Relaxed structures from a DFT study of Ta at the coincidence interface of Ru(0001) with N-terminated TiN(111)

They can include metastable forms and reference structures, such as a clean host or a free molecule. Learned potentials proposed many of the starting structures, and made any amorphous part.

A slab (N52Ru96TaTi39), relaxed in r2SCAN with the first 42 atoms held:
188
Lattice="10.8172 0 0 -5.4086 9.368 0 0 0 32.32" pbc="T T F"
Ti 9.144 0.447 12.426
Ti 2.055 4.119 12.426
Ti -0.004 6.265 12.419
Ti 2.906 6.959 12.419
Ti -2.037 8.423 12.426
Ti 0.85 9.132 12.419
Ti 4.148 1.972 12.506
Ti 7.049 2.635 12.461
Ti -0.861 3.333 12.506
Ti 4.997 4.84 12.461
Ti -2.885 5.514 12.461
Ti 5.874 7.683 12.506
Ti 1.251 1.207 12.551
N 6.66 4.33 13.327
N 5.814 1.442 13.391
N 8.689 2.129 13.389
N 3.739 3.672 13.389
N -1.234 5.041 13.391
N 4.582 6.506 13.391
N -3.267 7.187 13.389
N 2.965 0.698 13.546
N 0.834 2.946 13.546
N 1.654 5.78 13.539
N -0.399 7.939 13.539
N 2.498 8.637 13.539
N 5.362 9.345 13.546
Ru 1.289 4.349 15.199
Ru -1.455 8.971 15.199
Ru 3.919 9.037 15.199
Ru 2.671 1.917 15.264
Ru 5.382 1.933 15.306
Ru 8.087 2.047 15.318
Ru -0.074 2.081 15.264
Ru 3.969 4.234 15.318
Ru 6.66 4.33 15.319
Ru -1.444 4.422 15.306
Ru 2.573 6.64 15.287
Ru 5.222 6.634 15.306
Ru -2.895 6.707 15.318
Ru -0.114 6.713 15.287
Ru -4.252 8.99 15.264
Ru 1.293 9.004 15.287
Ta 4.568 0.246 5.389
N 2.988 0.706 6.348
N 5.766 1.388 6.337
N -0.439 8.009 6.33
N 0.032 0.003 6.499
N 8.73 2.147 6.495
N 0.854 2.88 6.503
N 3.742 3.599 6.493
N 6.641 4.304 6.485
N -1.255 5.063 6.493
N 1.654 5.791 6.484
N 4.58 6.491 6.481
N -3.321 7.217 6.492
N 2.494 8.656 6.484
Ti 7.531 0.953 7.288
Ti -0.409 1.685 7.291
Ti 2.488 2.449 7.309
Ti 5.396 3.163 7.29
Ti 8.318 3.841 7.275
Ti 0.42 4.571 7.279
Ti 3.33 5.309 7.271
Ti 6.229 5.999 7.271
Ti -1.694 6.693 7.294
Ti 1.286 7.445 7.284
Ti 4.178 8.168 7.277
Ti -3.771 8.86 7.308
Ti 4.571 0.244 7.826
N 9.156 0.489 8.749
N 7.06 2.637 8.748
N 2.075 4.082 8.75
N 5.003 4.804 8.739
N -2.91 5.527 8.74
N -0.006 6.267 8.737
N 2.914 6.964 8.727
N 5.827 7.703 8.744
N 1.267 1.202 8.776
N 4.152 1.944 8.794
N -0.829 3.362 8.762
N -2.096 8.406 8.794
N 0.85 9.129 8.774
Ti 10.8 0.011 9.95
Ti 8.747 2.16 9.928
Ti 3.749 3.577 9.925
Ti 6.676 4.351 9.897
Ti -1.219 5.037 9.924
Ti 1.676 5.76 9.911
Ti 4.571 6.517 9.914
Ti -3.295 7.248 9.928
Ti 2.445 8.655 9.912
Ti 2.877 0.744 10.009
Ti 5.84 1.459 9.984
Ti 0.818 2.882 9.957
Ti -0.396 7.889 9.973
N 7.507 0.962 11.141
N 5.412 3.144 11.119
N 8.329 3.85 11.1
N 0.423 4.568 11.137
N 3.324 5.298 11.116
N 6.234 6.013 11.095
N -1.665 6.719 11.138
N 4.164 8.17 11.132
N 4.577 0.243 11.164
N -0.41 1.689 11.171
N 2.487 2.41 11.191
N 1.263 7.439 11.153
N -3.764 8.898 11.189
Ru -0.105 0.438 17.334
Ru 2.595 0.418 17.337
Ru 5.295 0.414 17.346
Ru 8.016 0.43 17.337
Ru 1.261 2.765 17.337
Ru -0.085 5.107 17.346
Ru 2.603 5.104 17.336
Ru -1.459 7.456 17.335
Ru 1.251 7.452 17.333
Ru 3.949 7.469 17.346
Ru 3.952 2.75 17.364
Ru -1.436 2.776 17.364
Ru 6.664 2.775 17.373
Ru -2.814 5.111 17.373
Ru 5.31 5.103 17.373
Ru -4.173 7.464 17.363
Ru -0.096 1.991 19.491
Ru 2.604 1.98 19.491
Ru 5.314 1.983 19.484
Ru 8.016 1.993 19.484
Ru -1.453 4.337 19.484
Ru 1.257 4.326 19.471
Ru 3.959 4.322 19.485
Ru 6.66 4.329 19.495
Ru -2.813 6.671 19.484
Ru -0.104 6.671 19.466
Ru 2.605 6.668 19.466
Ru 5.301 6.667 19.484
Ru -4.164 9.014 19.49
Ru -1.459 9.009 19.472
Ru 1.253 9.015 19.465
Ru 3.955 9.019 19.47
Ru -0.104 0.426 21.64
Ru 2.603 0.426 21.64
Ru 5.307 0.423 21.636
Ru 8.011 0.423 21.631
Ru -1.452 2.769 21.634
Ru 1.25 2.77 21.64
Ru 3.953 2.767 21.634
Ru 6.659 2.767 21.638
Ru -2.805 5.113 21.639
Ru -0.1 5.113 21.636
Ru 2.599 5.112 21.632
Ru 5.304 5.111 21.638
Ru -4.16 7.455 21.634
Ru -1.451 7.455 21.632
Ru 1.25 7.453 21.625
Ru 3.951 7.454 21.636
Ru -0.103 1.987 23.771
Ru 2.6 1.988 23.77
Ru 5.305 1.988 23.768
Ru 8.011 1.987 23.768
Ru -1.455 4.33 23.768
Ru 1.249 4.33 23.766
Ru 3.952 4.329 23.768
Ru 6.657 4.33 23.77
Ru -2.807 6.673 23.768
Ru -0.103 6.673 23.767
Ru 2.6 6.671 23.767
Ru 5.305 6.673 23.768
Ru -4.16 9.014 23.77
Ru -1.455 9.014 23.766
Ru 1.25 9.013 23.767
Ru 3.953 9.014 23.766
Ru -0.101 0.427 25.816
Ru 2.602 0.428 25.816
Ru 5.309 0.425 25.813
Ru 8.011 0.425 25.813
Ru -1.454 2.769 25.813
Ru 1.249 2.768 25.816
Ru 3.955 2.768 25.812
Ru 6.659 2.768 25.811
Ru -2.805 5.112 25.811
Ru -0.101 5.114 25.814
Ru 2.601 5.112 25.813
Ru 5.305 5.111 25.812
Ru -4.159 7.453 25.813
Ru -1.453 7.454 25.813
Ru 1.25 7.453 25.811
Ru 3.951 7.452 25.813

A slab (N52Ru95TaTi39), relaxed in r2SCAN with the first 42 atoms held:
187
Lattice="10.8172 0 0 -5.4086 9.368 0 0 0 32.32" pbc="T T F"
Ti 9.144 0.447 12.426
Ti 2.055 4.119 12.426
Ti -0.004 6.265 12.419
Ti 2.906 6.959 12.419
Ti -2.037 8.423 12.426
Ti 0.85 9.132 12.419
Ti 4.148 1.972 12.506
Ti 7.049 2.635 12.461
Ti -0.861 3.333 12.506
Ti 4.997 4.84 12.461
Ti -2.885 5.514 12.461
Ti 5.874 7.683 12.506
Ti 1.251 1.207 12.551
N 6.66 4.33 13.327
N 5.814 1.442 13.391
N 8.689 2.129 13.389
N 3.739 3.672 13.389
N -1.234 5.041 13.391
N 4.582 6.506 13.391
N -3.267 7.187 13.389
N 2.965 0.698 13.546
N 0.834 2.946 13.546
N 1.654 5.78 13.539
N -0.399 7.939 13.539
N 2.498 8.637 13.539
N 5.362 9.345 13.546
Ru 1.289 4.349 15.199
Ru -1.455 8.971 15.199
Ru 3.919 9.037 15.199
Ru 2.671 1.917 15.264
Ru 5.382 1.933 15.306
Ru 8.087 2.047 15.318
Ru -0.074 2.081 15.264
Ru 3.969 4.234 15.318
Ru 6.66 4.33 15.319
Ru -1.444 4.422 15.306
Ru 2.573 6.64 15.287
Ru 5.222 6.634 15.306
Ru -2.895 6.707 15.318
Ru -0.114 6.713 15.287
Ru -4.252 8.99 15.264
Ru 1.293 9.004 15.287
N 0.007 0.008 6.517
N 2.911 0.729 6.516
N 5.825 1.448 6.504
N 8.743 2.166 6.506
N 0.835 2.884 6.517
N 3.744 3.607 6.506
N 6.659 4.33 6.497
N -1.244 5.047 6.504
N 1.667 5.767 6.502
N 4.581 6.494 6.504
N -3.325 7.216 6.506
N -0.417 7.935 6.502
N 2.503 8.655 6.502
Ti 1.251 7.452 7.243
Ti 4.576 0.246 7.259
Ti 7.489 0.969 7.252
Ti -0.415 1.687 7.272
Ti 2.5 2.409 7.272
Ti 5.411 3.131 7.251
Ti 8.322 3.848 7.251
Ti 0.421 4.567 7.26
Ti 3.335 5.291 7.252
Ti 6.246 6.011 7.251
Ti -1.662 6.728 7.252
Ti 4.165 8.176 7.26
Ti -3.741 8.892 7.271
N 9.162 0.487 8.802
N 1.251 1.207 8.825
N 4.157 1.929 8.803
N 7.078 2.651 8.793
N -0.827 3.362 8.804
N 2.08 4.084 8.802
N 4.997 4.807 8.793
N -2.913 5.531 8.793
N 0.001 6.249 8.787
N 2.918 6.971 8.787
N 5.832 7.698 8.804
N -2.081 8.418 8.802
N 0.834 9.136 8.787
Ti 0.008 0.006 9.946
Ti 2.913 0.731 9.946
Ti 5.809 1.436 9.915
Ti 8.737 2.157 9.916
Ti 0.833 2.884 9.946
Ti 3.74 3.617 9.917
Ti 6.659 4.33 9.887
Ti -1.226 5.04 9.915
Ti 1.673 5.784 9.904
Ti 4.579 6.513 9.916
Ti -3.314 7.215 9.916
Ti -0.405 7.921 9.904
Ti 2.486 8.652 9.905
N 4.578 0.24 11.142
N 7.492 0.962 11.126
N 5.407 3.124 11.11
N 8.33 3.848 11.109
N 0.425 4.571 11.142
N 3.326 5.293 11.126
N 6.242 6.018 11.11
N -1.657 6.735 11.126
N 1.251 7.452 11.138
N 4.159 8.178 11.142
N -0.404 1.688 11.176
N 2.495 2.399 11.176
N -3.747 8.902 11.176
Ru -0.106 0.437 17.335
Ru 2.592 0.417 17.334
Ru 5.295 0.413 17.347
Ru 8.015 0.428 17.338
Ru 1.259 2.765 17.338
Ru -0.087 5.107 17.347
Ru 2.602 5.103 17.336
Ru -1.461 7.456 17.337
Ru 1.249 7.453 17.334
Ru 3.948 7.468 17.348
Ru -1.437 2.777 17.366
Ru 3.95 2.751 17.366
Ru 6.663 2.775 17.381
Ru -2.813 5.113 17.374
Ru 5.307 5.103 17.373
Ru -4.175 7.465 17.363
Ru -0.098 1.991 19.489
Ru 2.601 1.981 19.489
Ru 5.31 1.982 19.483
Ru 8.014 1.991 19.483
Ru -1.455 4.337 19.489
Ru 1.255 4.327 19.475
Ru 3.955 4.322 19.488
Ru 6.658 4.33 19.493
Ru -2.815 6.672 19.483
Ru -0.106 6.67 19.47
Ru 2.6 6.667 19.469
Ru 5.296 6.667 19.482
Ru -4.167 9.014 19.492
Ru -1.461 9.007 19.47
Ru 1.25 9.014 19.471
Ru 3.951 9.018 19.47
Ru -0.107 0.425 21.635
Ru 2.6 0.425 21.634
Ru 5.31 0.419 21.628
Ru 8.002 0.418 21.623
Ru -1.456 2.776 21.625
Ru 1.246 2.772 21.639
Ru 3.949 2.773 21.625
Ru -2.802 5.108 21.63
Ru -0.105 5.112 21.645
Ru 2.597 5.11 21.641
Ru 5.294 5.107 21.63
Ru -4.164 7.454 21.63
Ru -1.454 7.454 21.632
Ru 1.246 7.454 21.635
Ru 3.945 7.452 21.635
Ru 6.656 2.766 21.65
Ru -0.107 1.988 23.759
Ru 2.595 1.987 23.76
Ru 5.3 1.986 23.772
Ru 8.007 1.986 23.771
Ru -1.463 4.326 23.787
Ru 1.245 4.328 23.774
Ru 3.953 4.325 23.788
Ru 6.653 4.33 23.775
Ru -2.811 6.673 23.758
Ru -0.107 6.671 23.775
Ru 2.596 6.67 23.774
Ru 5.299 6.671 23.758
Ru -4.165 9.013 23.764
Ru -1.459 9.012 23.756
Ru 1.245 9.018 23.785
Ru 3.947 9.012 23.755
Ru -0.12 0.433 25.804
Ru 2.611 0.435 25.804
Ru 5.278 0.372 25.831
Ru 8.03 0.37 25.831
Ru -1.4 2.775 25.831
Ru 1.245 2.769 25.823
Ru 3.891 2.772 25.831
Ru -0.124 5.102 25.83
Ru 2.614 5.1 25.829
Ru -2.775 5.159 25.83
Ru 5.268 5.158 25.831
Ru -4.165 7.436 25.801
Ru 3.945 7.45 25.821
Ru -1.454 7.451 25.82
Ru 1.245 7.472 25.828
Ta 6.655 2.768 25.895

A slab (N52Ru95TaTi39), relaxed in r2SCAN with the first 42 atoms held:
187
Lattice="10.8172 0 0 -5.4086 9.368 0 0 0 32.32" pbc="T T F"
Ti 9.144 0.447 12.426
Ti 2.055 4.119 12.426
Ti -0.004 6.265 12.419
Ti 2.906 6.959 12.419
Ti -2.037 8.423 12.426
Ti 0.85 9.132 12.419
Ti 4.148 1.972 12.506
Ti 7.049 2.635 12.461
Ti -0.861 3.333 12.506
Ti 4.997 4.84 12.461
Ti -2.885 5.514 12.461
Ti 5.874 7.683 12.506
Ti 1.251 1.207 12.551
N 6.66 4.33 13.327
N 5.814 1.442 13.391
N 8.689 2.129 13.389
N 3.739 3.672 13.389
N -1.234 5.041 13.391
N 4.582 6.506 13.391
N -3.267 7.187 13.389
N 2.965 0.698 13.546
N 0.834 2.946 13.546
N 1.654 5.78 13.539
N -0.399 7.939 13.539
N 2.498 8.637 13.539
N 5.362 9.345 13.546
Ru 1.289 4.349 15.199
Ru -1.455 8.971 15.199
Ru 3.919 9.037 15.199
Ru 2.671 1.917 15.264
Ru 5.382 1.933 15.306
Ru 8.087 2.047 15.318
Ru -0.074 2.081 15.264
Ru 3.969 4.234 15.318
Ru 6.66 4.33 15.319
Ru -1.444 4.422 15.306
Ru 2.573 6.64 15.287
Ru 5.222 6.634 15.306
Ru -2.895 6.707 15.318
Ru -0.114 6.713 15.287
Ru -4.252 8.99 15.264
Ru 1.293 9.004 15.287
Ta 7.078 2.645 5.399
N 5.92 1.532 6.348
N 6.692 4.203 6.35
N 8.619 2.198 6.352
N -0.003 0.027 6.485
N 2.936 0.724 6.487
N 0.81 2.866 6.491
N 3.767 3.595 6.535
N -1.262 5.029 6.532
N 1.669 5.764 6.467
N 4.609 6.475 6.481
N -3.339 7.191 6.477
N -0.415 7.961 6.474
N 2.501 8.675 6.526
Ti 4.544 0.216 7.326
Ti -0.376 1.67 7.329
Ti 2.476 2.389 7.282
Ti 0.449 4.566 7.278
Ti 3.325 5.309 7.27
Ti 6.241 6.044 7.314
Ti -1.66 6.755 7.261
Ti 1.24 7.43 7.261
Ti 4.189 8.161 7.271
Ti -3.742 8.889 7.261
Ti 7.527 0.816 7.546
Ti 5.263 3.163 7.547
Ti 8.44 3.948 7.547
N 9.164 0.488 8.747
N 1.243 1.21 8.748
N 4.16 1.921 8.748
N 5.011 4.804 8.744
N -2.916 5.528 8.743
N 0.013 6.259 8.75
N 5.832 7.686 8.73
N -2.073 8.415 8.725
N 0.829 9.143 8.732
N 7.076 2.649 8.814
N -0.835 3.352 8.751
N 2.064 4.087 8.769
N 2.923 6.954 8.75
Ti 2.907 0.764 9.939
Ti 0.794 2.897 9.947
Ti -1.21 5.067 9.949
Ti 1.672 5.786 9.911
Ti 4.579 6.472 9.915
Ti -3.284 7.213 9.908
Ti -0.369 7.947 9.909
Ti 2.495 8.624 9.949
Ti 5.395 9.351 9.938
Ti 5.83 1.446 9.978
Ti 8.72 2.154 9.982
Ti 3.706 3.61 9.956
Ti 6.664 4.303 9.964
N 4.567 0.241 11.141
N 7.493 0.953 11.148
N 5.397 3.129 11.127
N 8.337 3.853 11.125
N 3.318 5.296 11.133
N 6.249 6.025 11.102
N -1.653 6.747 11.128
N 4.171 8.163 11.145
N -0.399 1.678 11.173
N 2.479 2.393 11.181
N 0.428 4.577 11.151
N 1.249 7.439 11.151
N -3.748 8.9 11.157
Ru -0.103 0.439 17.336
Ru 2.598 0.419 17.337
Ru 5.299 0.415 17.345
Ru 8.018 0.431 17.336
Ru 1.263 2.766 17.335
Ru -0.083 5.107 17.346
Ru 2.608 5.104 17.337
Ru -1.457 7.457 17.334
Ru 1.252 7.456 17.334
Ru 3.95 7.47 17.346
Ru -1.434 2.778 17.363
Ru 3.954 2.752 17.364
Ru 6.665 2.777 17.382
Ru -2.811 5.113 17.372
Ru 5.311 5.104 17.373
Ru -4.171 7.465 17.365
Ru -0.091 1.996 19.491
Ru 2.608 1.985 19.489
Ru 5.318 1.985 19.482
Ru 8.02 1.996 19.482
Ru -1.448 4.34 19.497
Ru 1.262 4.33 19.47
Ru 3.965 4.325 19.5
Ru 6.665 4.332 19.493
Ru -2.807 6.674 19.483
Ru -0.1 6.674 19.464
Ru 2.608 6.671 19.465
Ru 5.303 6.67 19.484
Ru -4.159 9.018 19.488
Ru -1.453 9.01 19.47
Ru 1.258 9.019 19.479
Ru 3.958 9.021 19.47
Ru -0.101 0.433 21.637
Ru 2.615 0.432 21.636
Ru 5.312 0.436 21.636
Ru 8.019 0.436 21.632
Ru -1.451 2.769 21.633
Ru 1.256 2.776 21.632
Ru 3.966 2.765 21.634
Ru 6.666 2.771 21.646
Ru -2.806 5.114 21.639
Ru -0.093 5.117 21.636
Ru 2.608 5.116 21.634
Ru 5.32 5.113 21.64
Ru -4.153 7.455 21.631
Ru -1.443 7.459 21.625
Ru 1.257 7.459 21.626
Ru 3.957 7.457 21.628
Ru -4.151 9.02 23.743
Ru -0.084 1.991 23.766
Ru 2.599 1.989 23.766
Ru 5.353 2.013 23.778
Ru 7.981 2.015 23.778
Ru -1.451 4.332 23.768
Ru 1.258 4.341 23.763
Ru 3.966 4.331 23.769
Ru 6.667 4.289 23.782
Ru -2.795 6.688 23.763
Ru -0.088 6.674 23.763
Ru 2.604 6.674 23.764
Ru 5.31 6.689 23.765
Ru -1.455 9.011 23.762
Ru 1.258 9.024 23.766
Ru 3.967 9.011 23.762
Ru -0.08 0.426 25.804
Ru 2.599 0.425 25.805
Ru 5.282 0.416 25.787
Ru 8.054 0.417 25.787
Ru 3.931 2.748 25.787
Ru -1.415 2.75 25.787
Ru 1.259 2.776 25.803
Ru -0.083 5.126 25.819
Ru 2.6 5.121 25.818
Ru -2.801 5.159 25.787
Ru 5.322 5.155 25.786
Ru 1.259 7.446 25.816
Ru -4.149 7.473 25.801
Ru -1.44 7.459 25.8
Ru 3.959 7.457 25.802

A slab (N52Ru95TaTi39), relaxed in r2SCAN with the first 42 atoms held:
187
Lattice="10.8172 0 0 -5.4086 9.368 0 0 0 32.32" pbc="T T F"
Ti 9.144 0.447 12.426
Ti 2.055 4.119 12.426
Ti -0.004 6.265 12.419
Ti 2.906 6.959 12.419
Ti -2.037 8.423 12.426
Ti 0.85 9.132 12.419
Ti 4.148 1.972 12.506
Ti 7.049 2.635 12.461
Ti -0.861 3.333 12.506
Ti 4.997 4.84 12.461
Ti -2.885 5.514 12.461
Ti 5.874 7.683 12.506
Ti 1.251 1.207 12.551
N 6.66 4.33 13.327
N 5.814 1.442 13.391
N 8.689 2.129 13.389
N 3.739 3.672 13.389
N -1.234 5.041 13.391
N 4.582 6.506 13.391
N -3.267 7.187 13.389
N 2.965 0.698 13.546
N 0.834 2.946 13.546
N 1.654 5.78 13.539
N -0.399 7.939 13.539
N 2.498 8.637 13.539
N 5.362 9.345 13.546
Ru 1.289 4.349 15.199
Ru -1.455 8.971 15.199
Ru 3.919 9.037 15.199
Ru 2.671 1.917 15.264
Ru 5.382 1.933 15.306
Ru 8.087 2.047 15.318
Ru -0.074 2.081 15.264
Ru 3.969 4.234 15.318
Ru 6.66 4.33 15.319
Ru -1.444 4.422 15.306
Ru 2.573 6.64 15.287
Ru 5.222 6.634 15.306
Ru -2.895 6.707 15.318
Ru -0.114 6.713 15.287
Ru -4.252 8.99 15.264
Ru 1.293 9.004 15.287
N 0.007 0.009 6.516
N 2.911 0.729 6.517
N 5.825 1.448 6.505
N 8.743 2.166 6.506
N 0.835 2.884 6.517
N 3.744 3.607 6.507
N 6.659 4.33 6.499
N -1.245 5.047 6.505
N 1.667 5.767 6.502
N 4.582 6.494 6.505
N -3.325 7.216 6.507
N -0.417 7.935 6.502
N 2.503 8.655 6.502
Ti 1.251 7.452 7.242
Ti 4.576 0.246 7.259
Ti 7.489 0.969 7.253
Ti -0.415 1.687 7.272
Ti 2.5 2.409 7.272
Ti 5.411 3.13 7.252
Ti 8.323 3.847 7.252
Ti 0.421 4.567 7.259
Ti 3.334 5.292 7.252
Ti 6.246 6.011 7.252
Ti -1.662 6.728 7.253
Ti 4.165 8.176 7.259
Ti -3.741 8.892 7.272
N 9.162 0.487 8.802
N 1.251 1.207 8.825
N 4.157 1.929 8.804
N 7.078 2.651 8.793
N -0.827 3.362 8.804
N 2.081 4.084 8.803
N 4.997 4.807 8.793
N -2.913 5.531 8.793
N 0.001 6.249 8.787
N 2.918 6.971 8.787
N 5.832 7.698 8.804
N -2.081 8.418 8.803
N 0.834 9.136 8.787
Ti 0.008 0.006 9.945
Ti 2.913 0.732 9.945
Ti 5.809 1.436 9.916
Ti 8.737 2.157 9.916
Ti 0.832 2.884 9.945
Ti 3.739 3.617 9.917
Ti 6.66 4.33 9.887
Ti -1.226 5.04 9.916
Ti 1.672 5.783 9.904
Ti 4.578 6.513 9.916
Ti -3.315 7.215 9.916
Ti -0.405 7.922 9.904
Ti 2.486 8.652 9.904
N 4.578 0.24 11.143
N 7.492 0.962 11.126
N 5.407 3.124 11.11
N 8.33 3.847 11.11
N 0.425 4.571 11.142
N 3.326 5.293 11.126
N 6.242 6.018 11.11
N -1.657 6.735 11.126
N 1.25 7.452 11.138
N 4.159 8.178 11.142
N -0.403 1.688 11.176
N 2.495 2.399 11.176
N -3.746 8.902 11.177
Ru -0.109 0.436 17.341
Ru 2.595 0.419 17.334
Ru 5.291 0.415 17.344
Ru 8.017 0.429 17.34
Ru 1.261 2.768 17.333
Ru -0.086 5.107 17.348
Ru 2.601 5.102 17.333
Ru -1.461 7.456 17.337
Ru 1.249 7.452 17.338
Ru -1.438 2.775 17.369
Ru 3.95 2.75 17.366
Ru 6.662 2.777 17.37
Ru -2.815 5.112 17.374
Ru 5.309 5.102 17.37
Ru -4.173 7.464 17.368
Ru 3.948 7.472 17.351
Ru -0.1 1.998 19.482
Ru 2.603 1.982 19.488
Ru 5.31 1.985 19.482
Ru 8.014 2 19.476
Ru -1.456 4.338 19.488
Ru 1.255 4.327 19.472
Ru 3.956 4.32 19.483
Ru 6.656 4.33 19.495
Ru -2.814 6.671 19.488
Ru -0.108 6.671 19.469
Ru 2.595 6.666 19.457
Ru 5.304 6.665 19.475
Ru -4.161 9.011 19.481
Ru -1.462 9.01 19.472
Ru 1.245 9.011 19.457
Ru 3.951 9.021 19.497
Ru -0.088 0.437 21.619
Ru 2.599 0.427 21.64
Ru 5.304 0.423 21.637
Ru 7.987 0.435 21.61
Ru -1.456 2.76 21.634
Ru 1.245 2.77 21.64
Ru 3.949 2.767 21.643
Ru 6.657 2.767 21.639
Ru -2.811 5.111 21.643
Ru -0.103 5.113 21.641
Ru 2.595 5.114 21.632
Ru 5.301 5.113 21.638
Ru 3.947 7.431 21.613
Ru -4.172 7.46 21.634
Ru -1.455 7.458 21.637
Ru 1.253 7.457 21.626
Ru -0.1 2.017 23.786
Ru 2.594 1.986 23.779
Ru 5.303 1.987 23.777
Ru 7.999 2.016 23.784
Ru -1.459 4.325 23.767
Ru 1.249 4.327 23.775
Ru 3.948 4.332 23.776
Ru 6.649 4.328 23.78
Ru -2.816 6.676 23.766
Ru -0.104 6.675 23.766
Ru 2.574 6.651 23.781
Ru 5.321 6.652 23.784
Ru -4.136 9.007 23.786
Ru -1.46 9.019 23.776
Ru 1.217 9.005 23.782
Ta 3.949 9.014 23.814
Ru 2.606 0.424 25.828
Ru 5.296 0.421 25.825
Ru -1.46 2.78 25.824
Ru 1.246 2.778 25.829
Ru 3.949 2.768 25.822
Ru 6.655 2.777 25.824
Ru -2.806 5.115 25.814
Ru -0.11 5.117 25.816
Ru 2.588 5.107 25.826
Ru 5.308 5.106 25.824
Ru -4.156 7.448 25.823
Ru -1.457 7.448 25.816
Ru 1.235 7.446 25.822
Ru -0.075 0.444 25.862
Ru 7.974 0.444 25.86
Ru 3.947 7.417 25.859
